Relaxed surfaces of Tm6CuSb2 (P-62m)

Miller indices refer to the conventional cell with roughly a = 8.1 Å, c = 4.1 Å. A slab's termination, or an adsorbate's site, needn't be the most stable one. Unless it was free, the lattice is the bulk crystal's, which may come from another functional.

A (0001) slab (3 Cu, 6 Sb and 18 Tm atoms, net moment 8.6 μB), relaxed in r2SCAN with the first 9 atoms held:
27
Lattice="8.1272 0 0 -4.0636 7.0383 0 0 0 25.4183" pbc="T T F"
Cu 0 0 11.697
Tm 3.27 0 11.697
Tm -1.635 2.832 11.697
Tm 2.429 4.207 11.697
Tm 6.173 0 13.721
Tm 0.977 1.693 13.721
Sb 4.064 2.346 13.721
Sb 0 4.692 13.721
Tm -3.086 5.346 13.721
Cu 0 0 7.822
Tm 3.006 0 7.847
Tm -1.503 2.603 7.847
Tm 2.561 4.435 7.847
Sb 4.064 2.346 9.593
Sb 0 4.692 9.593
Tm 6.176 0 9.812
Tm 0.976 1.69 9.812
Tm -3.088 5.349 9.812
Tm 3.27 0 15.723
Tm -1.635 2.831 15.723
Tm 2.429 4.207 15.723
Cu 0 0 15.871
Tm 6.038 0 17.758
Tm 1.045 1.809 17.758
Sb 4.064 2.346 17.786
Sb 0 4.692 17.786
Tm -3.019 5.229 17.758

A (11-21) slab (4 Cu, 8 Sb and 24 Tm atoms, net moment 14.3 μB), relaxed in r2SCAN with the first 18 atoms held:
36
Lattice="9.0792 0 0 -1.8333 8.8922 0 0 0 25.3912" pbc="T T F"
Sb 6.344 0.357 10.518
Sb -0.931 6.285 10.518
Tm 6.535 3.538 10.798
Tm 2.145 7.115 10.798
Tm 3.581 1.715 11.207
Tm 0.957 3.854 11.207
Tm 0.341 0.418 11.391
Cu 3.608 4.428 11.951
Tm 5.385 6.609 12.006
Sb 8.148 2.571 13.385
Sb 0.873 8.499 13.385
Tm 5.783 0.437 13.665
Tm -0.74 5.752 13.665
Tm 5.385 3.929 14.075
Tm 2.761 6.068 14.075
Tm 2.145 2.632 14.259
Cu 5.413 6.642 14.819
Tm 7.19 8.823 14.874
Sb 6.348 3.91 7.618
Sb 2.548 7.007 7.618
Tm 4.808 1.211 8.073
Tm 0.215 4.953 8.073
Tm 8.326 1.674 8.406
Tm -0.041 8.493 8.406
Tm 5.791 7.106 8.509
Cu 1.865 2.289 9.036
Tm 3.635 4.46 9.054
Sb 4.495 1.807 16.397
Tm 7.59 2.558 16.386
Sb 0.862 4.767 16.397
Tm 0.973 7.95 16.386
Tm 7.143 6.058 16.903
Tm 4.491 8.219 16.903
Tm 3.912 4.801 16.976
Cu 7.244 8.89 17.444
Tm 1.682 2.065 17.67

A (11-20) slab (3 Cu, 6 Sb and 18 Tm atoms, net moment 11.2 μB), relaxed in r2SCAN with the first 9 atoms held:
27
Lattice="4.0473 0 0 0 14.0767 0 0 0 26.3589" pbc="T T F"
Tm 2.024 7.038 11.714
Tm 0 4.207 12.033
Tm 0 9.87 12.033
Tm 0 0 12.874
Sb 2.024 2.346 13.668
Cu 0 7.038 13.668
Sb 2.024 11.731 13.668
Tm 2.024 5.346 14.645
Tm 2.024 8.731 14.645
Tm 2.024 0 7.573
Tm 0 2.834 8.154
Tm 0 11.242 8.154
Tm 0 7.038 9.049
Cu 0 0 9.593
Sb 2.024 4.763 9.558
Sb 2.024 9.313 9.558
Tm 2.024 1.695 10.555
Tm 2.024 12.381 10.555
Tm 2.024 0 15.803
Tm 0 2.841 16.076
Tm 0 11.236 16.076
Tm 0 7.038 17.042
Sb 2.024 4.665 17.643
Sb 2.024 9.412 17.643
Cu 0 0 17.776
Tm 2.024 1.736 18.668
Tm 2.024 12.341 18.668

A (10-10) slab (2 Cu, 4 Sb and 12 Tm atoms, net moment 9.1 μB), relaxed in r2SCAN:
18
Lattice="4.0473 0 0 0 8.1272 0 0 0 28.0014" pbc="T T F"
Tm 0 5.914 7.868
Sb 2.024 0.008 8.283
Tm 2.024 3.062 8.606
Cu 0 3.98 10.361
Tm 0 0.775 10.515
Tm 2.024 5.965 10.532
Tm 2.024 3.071 12.125
Sb 2.024 8.107 12.853
Tm 0 5.692 13.345
Tm 0 1.628 14.656
Sb 2.024 4.043 15.149
Tm 2.024 7.135 15.876
Tm 2.024 1.901 17.47
Tm 0 4.839 17.486
Cu 0 8.044 17.641
Tm 2.024 7.126 19.395
Sb 2.024 4.072 19.719
Tm 0 1.851 20.133

A (21-30) slab (4 Cu, 8 Sb and 24 Tm atoms, net moment 13.2 μB), relaxed in r2SCAN with the first 12 atoms held:
36
Lattice="4.0473 0 0 0 21.5024 0 0 0 26.7007" pbc="T T F"
Tm 0 19.949 11.38
Sb 2.024 6.144 11.564
Cu 0 1.536 12.451
Tm 0 11.687 12.97
Tm 0 15.977 13.001
Tm 2.024 3.383 13.09
Tm 2.024 8.846 13.192
Sb 2.024 18.431 13.337
Tm 2.024 0.058 13.73
Tm 0 6.126 14.041
Sb 2.024 13.823 14.224
Cu 0 9.215 15.111
Tm 2.024 14.985 7.805
Tm 0 17.943 7.882
Tm 0 12.298 8.89
Sb 2.024 19.941 9.046
Cu 0 15.317 9.79
Tm 2.024 1.206 10.437
Tm 2.024 17.146 10.436
Tm 0 4.066 10.48
Tm 0 8.303 10.603
Sb 2.024 10.638 10.624
Tm 2.024 13.83 11.049
Tm 0 19.412 15.607
Tm 2.024 11.074 15.73
Tm 0 2.182 15.775
Sb 2.024 4.613 15.895
Tm 2.024 16.577 15.872
Tm 2.024 7.724 16.482
Tm 0 13.87 16.652
Sb 2.024 21.492 16.807
Cu 0 16.995 17.801
Tm 0 10.202 18.231
Tm 2.024 18.853 18.367
Sb 2.024 12.481 18.559
Tm 2.024 15.5 19.016

A (21-31) slab (5 Cu, 10 Sb and 30 Tm atoms, net moment 18.9 μB), relaxed in r2SCAN with the first 17 atoms held:
45
Lattice="9.0792 0 0 -0.0291 11.4705 0 0 0 25.5464" pbc="T T F"
Tm 1.777 0.048 10.725
Cu 1.804 2.861 10.767
Sb 8.148 7.161 11.138
Tm 2.145 8.034 11.202
Tm 7.587 10.309 11.227
Tm 6.535 4.571 12.096
Tm 0.957 4.979 12.413
Tm 5.385 7.846 12.498
Sb 6.344 1.421 12.62
Tm 3.581 2.908 12.948
Cu 3.608 5.721 12.99
Sb 0.873 10.022 13.361
Tm 3.949 10.895 13.425
Tm 0.341 1.699 13.45
Tm 8.339 7.431 14.319
Tm 2.761 7.84 14.637
Tm 7.19 10.707 14.721
Tm 2.941 10.134 7.95
Tm 1.894 2.126 8.105
Sb 2.518 7.054 8.147
Tm 6.558 10.943 8.056
Tm 8.986 8.671 8.498
Cu 0.232 11.338 8.549
Sb 6.252 4.193 8.918
Tm 5.755 7.455 8.999
Tm 0.119 5.2 9.076
Tm 4.754 1.627 9.974
Tm 8.21 2.049 10.042
Tm 3.555 4.952 10.139
Sb 4.562 9.991 10.475
Sb 8.215 4.262 14.811
Tm 5.405 5.792 15.118
Cu 5.389 8.612 15.264
Sb 2.735 1.462 15.638
Tm 5.867 2.328 15.717
Tm 2.205 4.602 15.868
Tm 1.023 10.332 16.386
Tm 4.523 10.667 16.901
Cu 7.343 0.009 17.14
Tm 0.001 2.086 17.055
Sb 0.911 7.279 17.152
Tm 7.171 8.603 17.413
Tm 7.707 5.183 17.658
Sb 4.755 4.424 17.776
Tm 3.929 7.317 17.763

A (31-40) slab (6 Cu, 12 Sb and 36 Tm atoms, net moment 20.9 μB), relaxed in r2SCAN with the first 22 atoms held:
54
Lattice="4.0473 0 0 0 29.3029 0 0 0 28.8247" pbc="T T F"
Cu 0 2.254 11.958
Tm 2.024 9.601 12.032
Tm 2.024 4.151 12.428
Sb 2.024 14.651 12.609
Tm 0 6.969 13.125
Tm 0 24.575 13.147
Sb 2.024 27.049 13.259
Tm 2.024 0.899 13.366
Tm 0 20.3 13.506
Cu 0 10.143 13.91
Tm 2.024 17.49 13.984
Tm 2.024 12.041 14.38
Sb 2.024 22.541 14.561
Tm 0 3.161 15.099
Tm 0 14.859 15.077
Sb 2.024 5.635 15.212
Tm 2.024 8.788 15.319
Tm 0 28.189 15.458
Cu 0 18.033 15.862
Tm 2.024 25.38 15.936
Tm 2.024 19.93 16.332
Sb 2.024 1.127 16.513
Tm 0 26.079 7.888
Tm 2.024 23.121 8.063
Sb 2.024 28.17 8.877
Tm 0 20.539 9.387
Tm 0 4.714 9.849
Tm 2.024 1.749 9.969
Cu 0 23.623 10.007
Tm 2.024 25.498 10.491
Sb 2.024 6.787 10.772
Tm 0 28.361 11.21
Sb 2.024 19.045 11.268
Tm 0 16.713 11.448
Tm 2.024 22.258 11.396
Tm 0 12.486 11.731
Tm 0 22.771 17
Sb 2.024 13.516 17.06
Tm 0 11.09 17.16
Tm 0 6.826 17.385
Tm 2.024 16.66 17.366
Tm 2.024 4.025 17.905
Cu 0 25.888 17.862
Tm 2.024 27.826 18.273
Sb 2.024 9.007 18.388
Tm 0 1.402 18.93
Tm 0 19.26 18.905
Sb 2.024 21.549 19.017
Tm 2.024 24.615 19.307
Cu 0 4.622 19.784
Tm 2.024 6.523 20.181
Tm 0 27.234 20.858
Sb 2.024 0.211 20.963
Tm 2.024 3.255 21.136

A (20-21) slab (4 Cu, 8 Sb and 24 Tm atoms, net moment 14.3 μB), relaxed in r2SCAN with the first 15 atoms held:
36
Lattice="8.1272 0 0 4.0636 10.7267 0 0 0 25.1137" pbc="T T F"
Tm 9.104 3.471 10.774
Tm 3.27 6.108 10.825
Cu 8.127 6.108 10.825
Tm 9.104 8.746 10.875
Tm 2.429 0.294 11.343
Sb 4.064 3.042 11.267
Tm 6.173 7.636 12.152
Sb 8.127 1.503 13.038
Tm 6.492 4.251 12.961
Tm 9.104 6.525 13.43
Tm 5.041 1.074 13.531
Cu 8.127 9.163 13.48
Tm 11.397 9.163 13.48
Sb 4.064 6.096 13.923
Tm 2.429 3.348 13.999
Sb 4.043 5.935 7.717
Tm 10.693 8.725 7.835
Tm 0.976 0.339 7.984
Tm 9.15 5.685 8.209
Tm 3.258 2.916 8.349
Cu 8.369 2.889 8.406
Sb 8.077 10.566 8.492
Tm 6.353 7.911 8.679
Tm 6.206 4.587 9.459
Tm 6.498 1.189 10.14
Sb 4.088 9.194 10.427
Tm 2.125 0.013 14.935
Tm 6.387 7.347 15.619
Sb 8.117 4.638 15.845
Tm 7.316 1.482 15.95
Cu 4.299 1.557 16.014
Tm 9.143 9.556 16.116
Tm 5.037 4.128 16.175
Tm 2.557 6.371 16.517
Sb 4.025 9.214 16.602
Tm 2.214 2.748 17.234

A (30-31) slab (6 Cu, 12 Sb and 36 Tm atoms, net moment 19.5 μB), relaxed in r2SCAN with the first 21 atoms held:
54
Lattice="8.1272 0 0 4.0636 14.0344 0 0 0 27.4785" pbc="T T F"
Sb 4.064 4.076 11.709
Tm 6.173 8.754 11.709
Sb 4.064 13.432 11.709
Tm 2.429 1.392 12.304
Tm 9.104 13.104 12.275
Tm 3.27 10.505 12.724
Cu 8.127 10.505 12.724
Tm 6.492 5.583 13.144
Tm 9.104 7.905 13.174
Sb 8.127 2.899 13.739
Sb 4.064 7.577 13.739
Tm 6.173 12.255 13.739
Tm 5.041 2.571 14.305
Tm 2.429 4.893 14.334
Cu 8.127 14.006 14.754
Tm 11.397 14.006 14.754
Tm 6.492 9.085 15.174
Tm 9.104 11.407 15.204
Tm 2.109 1.723 15.769
Sb 8.127 6.401 15.769
Sb 4.064 11.079 15.769
Sb 4.1 6.135 7.674
Tm 6.338 2.09 7.824
Tm 9.2 6.038 8.154
Tm 6.143 8.316 8.439
Cu 8.409 3.435 8.894
Tm 3.238 3.471 8.897
Tm 0.986 0.848 9.106
Tm 10.652 12.719 9.19
Sb 4.055 0.478 9.548
Tm 6.227 5.127 9.617
Sb 3.955 9.933 9.718
Tm 9.066 9.636 10.204
Tm 6.426 11.845 10.231
Cu 8.126 7.051 10.541
Tm 3.346 6.982 10.693
Tm 6.514 2.053 11.085
Tm 9.119 4.527 11.218
Tm 5.044 5.946 16.23
Tm 2.469 8.421 16.459
Tm 7.403 3.483 16.771
Cu 4.102 3.417 16.911
Tm 4.996 0.834 17.273
Tm 6.401 12.657 17.255
Sb 8.015 0.559 17.763
Tm 2.184 5.249 17.787
Sb 8.061 10.029 17.869
Tm 10.593 11.895 18.235
Cu 4.377 7.063 18.441
Tm 5.014 9.664 18.498
Tm 7.289 7.091 18.573
Tm 2.073 2.165 19.053
Tm 5.152 4.423 19.293
Sb 8.163 4.395 19.756

A (31-40) slab (6 Cu, 12 Sb and 36 Tm atoms, net moment 18.4 μB), relaxed in r2SCAN with the first 21 atoms held:
54
Lattice="4.0473 0 0 0 29.3029 0 0 0 26.8727" pbc="T T F"
Sb 2.024 19.16 11.307
Tm 2.024 22.313 11.414
Tm 0 12.41 11.554
Cu 0 2.254 11.958
Tm 2.024 9.601 12.032
Tm 2.024 4.151 12.428
Sb 2.024 14.651 12.609
Tm 0 6.969 13.125
Tm 0 24.575 13.147
Sb 2.024 27.049 13.259
Tm 2.024 0.899 13.366
Tm 0 20.3 13.506
Cu 0 10.143 13.91
Tm 2.024 17.49 13.984
Tm 2.024 12.041 14.38
Sb 2.024 22.541 14.561
Tm 0 3.161 15.099
Tm 0 14.859 15.077
Sb 2.024 5.635 15.212
Tm 2.024 8.788 15.319
Tm 0 28.189 15.458
Tm 0 26.078 7.864
Tm 2.024 23.123 8.036
Tm 2.024 17.776 8.342
Cu 0 16.043 8.613
Sb 2.024 28.167 8.861
Tm 2.024 14.366 9.254
Sb 2.024 11.257 9.406
Tm 0 20.519 9.361
Tm 0 8.985 9.484
Tm 0 4.626 9.815
Tm 2.024 1.741 9.996
Cu 0 23.631 9.969
Tm 2.024 25.506 10.477
Sb 2.024 6.873 10.559
Tm 0 16.692 11.172
Tm 0 28.342 11.213
Cu 0 17.903 15.963
Tm 2.024 25.42 16.02
Tm 2.024 19.877 16.278
Sb 2.024 1.142 16.434
Tm 0 22.749 16.974
Sb 2.024 13.5 17.059
Tm 0 11.087 17.195
Tm 0 6.902 17.418
Tm 2.024 16.567 17.448
Tm 2.024 3.982 17.887
Cu 0 25.784 17.905
Sb 2.024 9.018 18.304
Tm 2.024 27.833 18.285
Tm 0 1.374 18.763
Tm 0 19.191 18.831
Sb 2.024 21.463 18.981
Tm 2.024 24.491 19.253

A (10-12) slab (6 Cu, 12 Sb and 36 Tm atoms, net moment 20.4 μB), relaxed in r2SCAN:
54
Lattice="8.1272 0 0 0 14.6469 0 0 0 26.5892" pbc="T T F"
Sb 3.995 2.838 7.78
Tm 1.039 2.331 8.093
Tm 2.628 10.247 8.055
Tm 5.997 0.642 8.376
Cu 4.142 7.861 8.732
Tm 7.116 7.879 8.689
Sb 4.021 12.901 8.93
Tm 0.973 13.642 8.958
Tm 2.691 5.289 9.178
Tm 6.316 3.961 9.5
Sb 8.126 10.7 9.572
Tm 5.068 10.14 10.165
Cu 8.012 1.117 10.267
Tm 3.307 1.105 10.377
Tm 2.163 8.478 10.622
Sb 0.048 6.158 10.956
Tm 5.077 6.896 11.068
Tm 6.461 13.068 11.126
Tm 2.4 11.74 11.448
Tm 0.981 3.306 11.708
Sb 4.069 3.964 11.692
Tm 6.137 1.685 12.287
Tm 7.357 9 12.33
Cu 4.094 9.016 12.523
Tm 0.983 0.023 12.736
Sb 4.063 14.057 12.993
Tm 2.438 6.251 13.145
Tm 6.502 4.987 13.444
Sb 0 11.828 13.596
Tm 5.047 11.215 13.853
Cu 0.03 2.222 14.066
Tm 3.293 2.238 14.259
Tm 2.074 9.553 14.302
Sb 0.006 7.274 14.898
Tm 5.045 7.932 14.881
Tm 6.464 14.145 15.142
Tm 1.013 4.342 15.521
Tm 2.398 12.817 15.463
Sb 4.112 5.079 15.633
Tm 6.226 2.76 15.967
Tm 7.371 10.133 16.212
Cu 3.949 10.12 16.322
Tm 1.004 1.097 16.424
Sb 4.063 0.537 17.017
Tm 2.252 7.277 17.089
Tm 6.755 5.949 17.411
Tm 5.036 12.243 17.631
Sb 8.085 12.984 17.659
Cu 0.078 3.377 17.858
Tm 3.052 3.359 17.9
Tm 1.933 10.596 18.213
Tm 6.692 0.99 18.534
Tm 5.102 8.906 18.496
Sb 8.058 8.399 18.81

A (10-11) slab (3 Cu, 6 Sb and 18 Tm atoms, net moment 7.2 μB), relaxed in r2SCAN with the first 11 atoms held:
27
Lattice="8.1272 0 0 4.0636 8.119 0 0 0 25.483" pbc="T T F"
Tm 10.556 7.682 10.816
Tm 6.173 3.026 11.159
Tm 6.492 6.49 11.501
Tm 0.977 1.559 12.002
Sb 4.064 0.993 12.328
Tm 3.27 4.035 12.913
Cu 8.127 4.035 12.913
Sb 4.064 7.078 13.498
Tm 9.104 6.511 13.823
Tm 6.492 1.581 14.324
Tm 6.173 5.044 14.667
Tm 6.136 1.123 7.936
Tm 6.546 4.447 8.319
Sb 8.06 7.154 8.704
Tm 5.042 7.82 8.734
Cu 8.196 2.205 9.343
Tm 3.296 2.077 9.569
Sb 4.045 5.11 9.904
Tm 9.127 4.615 10.378
Tm 2.395 0.328 15.067
Tm 9.159 3.462 15.467
Sb 4.075 2.994 16.02
Tm 3.327 6.178 16.324
Cu 8.191 5.93 16.353
Sb 7.978 1.029 17.106
Tm 5.005 0.223 17.211
Tm 6.645 3.76 17.524
